Relaxed structures from a DFT study of CH3C(CH)OH adsorbed on Rh(111)

They can include metastable forms and reference structures, such as a clean host or a free molecule. Learned potentials proposed many of the starting structures, and made any amorphous part.

A slab (C3H5ORh64), relaxed in rev-vdW-DF2 with the first 32 atoms held:
73
Lattice="10.7803 0 0 -5.3901 9.336 0 0 0 25" pbc="T T F"
Rh 0 1.556 6
Rh 2.695 1.556 6
Rh 5.39 1.556 6
Rh 8.085 1.556 6
Rh -1.347 3.89 6
Rh 1.347 3.89 6
Rh 4.043 3.89 6
Rh 6.738 3.89 6
Rh -2.695 6.224 6
Rh 0 6.224 6
Rh 2.695 6.224 6
Rh 5.39 6.224 6
Rh -4.043 8.558 6
Rh -1.348 8.558 6
Rh 1.348 8.558 6
Rh 4.043 8.558 6
Rh 1.347 0.778 8.2
Rh 4.043 0.778 8.2
Rh 6.738 0.778 8.2
Rh 9.433 0.778 8.2
Rh 0 3.112 8.2
Rh 2.695 3.112 8.2
Rh 5.39 3.112 8.2
Rh 8.085 3.112 8.2
Rh -1.347 5.446 8.2
Rh 1.347 5.446 8.2
Rh 4.043 5.446 8.2
Rh 6.738 5.446 8.2
Rh -2.695 7.78 8.2
Rh 0 7.78 8.2
Rh 2.695 7.78 8.2
Rh 5.39 7.78 8.2
Rh 5.378 0.001 10.36
Rh 8.087 0 10.354
Rh 1.343 2.332 10.365
Rh 4.034 2.338 10.369
Rh 6.731 2.344 10.361
Rh 9.428 2.336 10.371
Rh -2.701 4.686 10.378
Rh -0.006 4.67 10.363
Rh 2.692 4.669 10.365
Rh 5.384 4.683 10.382
Rh -4.051 7.017 10.354
Rh -1.359 7.002 10.373
Rh 1.344 7.002 10.369
Rh 4.051 6.995 10.377
Rh -2.702 9.332 10.373
Rh 5.391 9.329 10.371
Rh -0.005 1.555 12.542
Rh 2.682 1.558 12.541
Rh 5.384 1.559 12.526
Rh 8.073 1.56 12.529
Rh -1.346 3.876 12.533
Rh 1.339 3.889 12.53
Rh 4.026 3.889 12.535
Rh 6.729 3.858 12.523
Rh 0.002 6.224 12.53
Rh 2.675 6.22 12.535
Rh -1.323 8.578 12.523
Rh 1.339 8.563 12.526
Rh 3.994 8.579 12.51
Rh -2.675 6.2 12.585
Rh 5.358 6.215 12.645
Rh -4.046 8.597 12.643
C -4.041 7.095 13.973
H -3.018 6.609 14.344
H 4.954 8.512 14.793
C 5.7 6.756 14.901
H 6.422 4.793 15.399
O 4.841 7.697 15.352
C 5.741 5.557 15.795
H 4.735 5.125 15.889
H 6.073 5.864 16.802

A slab (C3H5ORh64), relaxed in rev-vdW-DF2 with the first 32 atoms held:
73
Lattice="10.7803 0 0 -5.3901 9.336 0 0 0 25" pbc="T T F"
Rh 0 1.556 6
Rh 2.695 1.556 6
Rh 5.39 1.556 6
Rh 8.085 1.556 6
Rh -1.347 3.89 6
Rh 1.347 3.89 6
Rh 4.043 3.89 6
Rh 6.738 3.89 6
Rh -2.695 6.224 6
Rh 0 6.224 6
Rh 2.695 6.224 6
Rh 5.39 6.224 6
Rh -4.043 8.558 6
Rh -1.348 8.558 6
Rh 1.348 8.558 6
Rh 4.043 8.558 6
Rh 1.347 0.778 8.2
Rh 4.043 0.778 8.2
Rh 6.738 0.778 8.2
Rh 9.433 0.778 8.2
Rh 0 3.112 8.2
Rh 2.695 3.112 8.2
Rh 5.39 3.112 8.2
Rh 8.085 3.112 8.2
Rh -1.347 5.446 8.2
Rh 1.347 5.446 8.2
Rh 4.043 5.446 8.2
Rh 6.738 5.446 8.2
Rh -2.695 7.78 8.2
Rh 0 7.78 8.2
Rh 2.695 7.78 8.2
Rh 5.39 7.78 8.2
Rh -0.002 0.02 10.39
Rh 2.687 0.003 10.363
Rh 5.388 0.002 10.363
Rh 8.087 0.01 10.377
Rh -1.345 2.346 10.367
Rh 1.34 2.334 10.361
Rh 4.038 2.333 10.365
Rh 6.753 2.327 10.389
Rh -0.013 4.665 10.368
Rh 2.676 4.656 10.383
Rh 5.393 4.665 10.363
Rh 8.08 4.668 10.361
Rh -1.35 7.002 10.364
Rh 1.343 7.002 10.363
Rh 4.041 7.005 10.355
Rh 6.733 7.005 10.37
Rh 2.707 1.543 12.53
Rh 5.371 1.558 12.529
Rh 1.375 3.903 12.549
Rh 4.048 3.891 12.53
Rh 6.731 3.904 12.529
Rh -2.693 6.222 12.533
Rh 2.694 6.219 12.529
Rh 5.385 6.221 12.53
Rh -0.004 6.263 12.53
Rh -4.04 8.55 12.538
Rh 1.343 8.549 12.53
Rh 4.041 8.521 12.517
Rh -1.352 8.561 12.53
Rh 8.053 1.548 12.562
Rh -1.358 3.933 12.617
Rh -0.003 1.516 12.663
C -0.301 3.085 14.088
H 0.534 3.611 14.612
O 8.691 1.597 14.733
C -0.679 1.826 14.662
H 8.544 0.665 15.008
H 10.71 0.062 15.745
H 1.142 1.357 15.695
C 0.067 1.155 15.78
H -0.297 1.523 16.755

A slab (C3H5ORh64), relaxed in rev-vdW-DF2 with the first 32 atoms held:
73
Lattice="10.7803 0 0 -5.3901 9.336 0 0 0 25" pbc="T T F"
Rh 0 1.556 6
Rh 2.695 1.556 6
Rh 5.39 1.556 6
Rh 8.085 1.556 6
Rh -1.347 3.89 6
Rh 1.347 3.89 6
Rh 4.043 3.89 6
Rh 6.738 3.89 6
Rh -2.695 6.224 6
Rh 0 6.224 6
Rh 2.695 6.224 6
Rh 5.39 6.224 6
Rh -4.043 8.558 6
Rh -1.348 8.558 6
Rh 1.348 8.558 6
Rh 4.043 8.558 6
Rh 1.347 0.778 8.2
Rh 4.043 0.778 8.2
Rh 6.738 0.778 8.2
Rh 9.433 0.778 8.2
Rh 0 3.112 8.2
Rh 2.695 3.112 8.2
Rh 5.39 3.112 8.2
Rh 8.085 3.112 8.2
Rh -1.347 5.446 8.2
Rh 1.347 5.446 8.2
Rh 4.043 5.446 8.2
Rh 6.738 5.446 8.2
Rh -2.695 7.78 8.2
Rh 0 7.78 8.2
Rh 2.695 7.78 8.2
Rh 5.39 7.78 8.2
Rh 2.688 0.004 10.371
Rh 8.077 -0.001 10.366
Rh 10.776 0.006 10.36
Rh -1.347 2.346 10.374
Rh 4.036 2.334 10.358
Rh 6.734 2.334 10.362
Rh 1.349 2.351 10.383
Rh -2.689 4.665 10.37
Rh -0.002 4.682 10.359
Rh 2.684 4.661 10.372
Rh 5.383 4.669 10.365
Rh -4.044 7.005 10.356
Rh -1.353 7 10.364
Rh 1.339 6.992 10.382
Rh 4.019 6.993 10.389
Rh -0.004 9.333 10.364
Rh -0.003 1.538 12.527
Rh 2.696 1.554 12.536
Rh 5.386 1.556 12.528
Rh 8.078 1.552 12.53
Rh 4.074 3.872 12.52
Rh 6.736 3.889 12.528
Rh -2.723 6.24 12.522
Rh 5.397 6.227 12.528
Rh -4.051 8.562 12.529
Rh -1.353 8.559 12.537
Rh 1.336 8.577 12.533
Rh 4.044 8.567 12.527
Rh -1.375 3.878 12.553
Rh 2.721 6.236 12.555
Rh -0.036 6.268 12.626
Rh 1.359 3.87 12.669
C 0.185 4.919 14.093
H -0.695 4.467 14.613
C 1.457 4.618 14.677
O 2.367 5.716 14.734
H 3.25 5.371 14.992
H 0.931 2.819 15.718
H 2.668 3.187 15.744
C 1.662 3.634 15.793
H 1.548 4.138 16.769

A slab (C3H5ORh64), relaxed in rev-vdW-DF2 with the first 32 atoms held:
73
Lattice="10.7803 0 0 -5.3901 9.336 0 0 0 25" pbc="T T F"
Rh 0 1.556 6
Rh 2.695 1.556 6
Rh 5.39 1.556 6
Rh 8.085 1.556 6
Rh -1.347 3.89 6
Rh 1.347 3.89 6
Rh 4.043 3.89 6
Rh 6.738 3.89 6
Rh -2.695 6.224 6
Rh 0 6.224 6
Rh 2.695 6.224 6
Rh 5.39 6.224 6
Rh -4.043 8.558 6
Rh -1.348 8.558 6
Rh 1.348 8.558 6
Rh 4.043 8.558 6
Rh 1.347 0.778 8.2
Rh 4.043 0.778 8.2
Rh 6.738 0.778 8.2
Rh 9.433 0.778 8.2
Rh 0 3.112 8.2
Rh 2.695 3.112 8.2
Rh 5.39 3.112 8.2
Rh 8.085 3.112 8.2
Rh -1.347 5.446 8.2
Rh 1.347 5.446 8.2
Rh 4.043 5.446 8.2
Rh 6.738 5.446 8.2
Rh -2.695 7.78 8.2
Rh 0 7.78 8.2
Rh 2.695 7.78 8.2
Rh 5.39 7.78 8.2
Rh -0.003 0.018 10.394
Rh 2.687 0.005 10.363
Rh 5.386 0.003 10.362
Rh 8.086 0.001 10.359
Rh -1.347 2.344 10.373
Rh 1.338 2.335 10.362
Rh 4.033 2.336 10.365
Rh 6.739 2.336 10.364
Rh -0.014 4.666 10.365
Rh 2.676 4.657 10.395
Rh 5.388 4.67 10.369
Rh 8.082 4.668 10.364
Rh -1.35 7.002 10.364
Rh 1.342 7 10.366
Rh 4.041 7.004 10.363
Rh 6.734 7.004 10.37
Rh 2.719 1.538 12.53
Rh 8.039 1.535 12.515
Rh 5.382 1.561 12.53
Rh 4.058 3.893 12.533
Rh 6.747 3.89 12.537
Rh -2.692 6.217 12.534
Rh 2.702 6.232 12.53
Rh 5.391 6.226 12.533
Rh -0.008 6.273 12.53
Rh -4.043 8.554 12.536
Rh -1.355 8.562 12.527
Rh 1.347 8.557 12.529
Rh 4.037 8.554 12.529
Rh -0.004 1.52 12.648
Rh -1.364 3.911 12.643
Rh 1.39 3.916 12.575
C -0.091 3.161 13.993
H 0.852 3.768 14.353
H 8.56 2.328 14.782
C -0.328 2.086 14.905
O 9.202 1.803 15.333
H 1.725 1.707 15.424
C 0.717 1.511 15.81
H 0.575 0.425 15.905
H 0.612 1.955 16.814

A slab (C3H5ORh64), relaxed in rev-vdW-DF2 with the first 32 atoms held:
73
Lattice="10.7803 0 0 -5.3901 9.336 0 0 0 25" pbc="T T F"
Rh 0 1.556 6
Rh 2.695 1.556 6
Rh 5.39 1.556 6
Rh 8.085 1.556 6
Rh -1.347 3.89 6
Rh 1.347 3.89 6
Rh 4.043 3.89 6
Rh 6.738 3.89 6
Rh -2.695 6.224 6
Rh 0 6.224 6
Rh 2.695 6.224 6
Rh 5.39 6.224 6
Rh -4.043 8.558 6
Rh -1.348 8.558 6
Rh 1.348 8.558 6
Rh 4.043 8.558 6
Rh 1.347 0.778 8.2
Rh 4.043 0.778 8.2
Rh 6.738 0.778 8.2
Rh 9.433 0.778 8.2
Rh 0 3.112 8.2
Rh 2.695 3.112 8.2
Rh 5.39 3.112 8.2
Rh 8.085 3.112 8.2
Rh -1.347 5.446 8.2
Rh 1.347 5.446 8.2
Rh 4.043 5.446 8.2
Rh 6.738 5.446 8.2
Rh -2.695 7.78 8.2
Rh 0 7.78 8.2
Rh 2.695 7.78 8.2
Rh 5.39 7.78 8.2
Rh 2.681 0.004 10.366
Rh 5.384 0 10.375
Rh 8.089 0.005 10.364
Rh 10.774 0.003 10.378
Rh -1.344 2.327 10.369
Rh 1.337 2.328 10.366
Rh 4.033 2.33 10.363
Rh 6.74 2.329 10.368
Rh -0.005 4.668 10.363
Rh 2.689 4.668 10.367
Rh 5.385 4.675 10.363
Rh 8.08 4.669 10.37
Rh -1.357 7.006 10.365
Rh 1.346 7.006 10.364
Rh 4.044 7.011 10.373
Rh 6.727 7.012 10.369
Rh 2.702 1.57 12.518
Rh 5.381 1.554 12.532
Rh 8.06 1.567 12.526
Rh -1.353 3.903 12.527
Rh 1.338 3.901 12.529
Rh 4.036 3.884 12.528
Rh 6.727 3.888 12.53
Rh -2.698 6.217 12.536
Rh -0.009 6.234 12.529
Rh 2.679 6.218 12.536
Rh 5.383 6.189 12.521
Rh -1.372 8.561 12.539
Rh 1.352 8.555 12.533
Rh -0.009 1.595 12.643
Rh -4.046 8.539 12.638
Rh 4.03 8.546 12.629
C 5.36 8.832 14.138
C 0.002 0.873 14.669
H 1.916 0.739 14.882
H 5.381 8.008 14.882
H 8.657 1.185 14.991
O 1.181 1.25 15.298
C 9.621 1.408 15.475
H -1.067 2.493 15.62
H 9.628 0.924 16.469
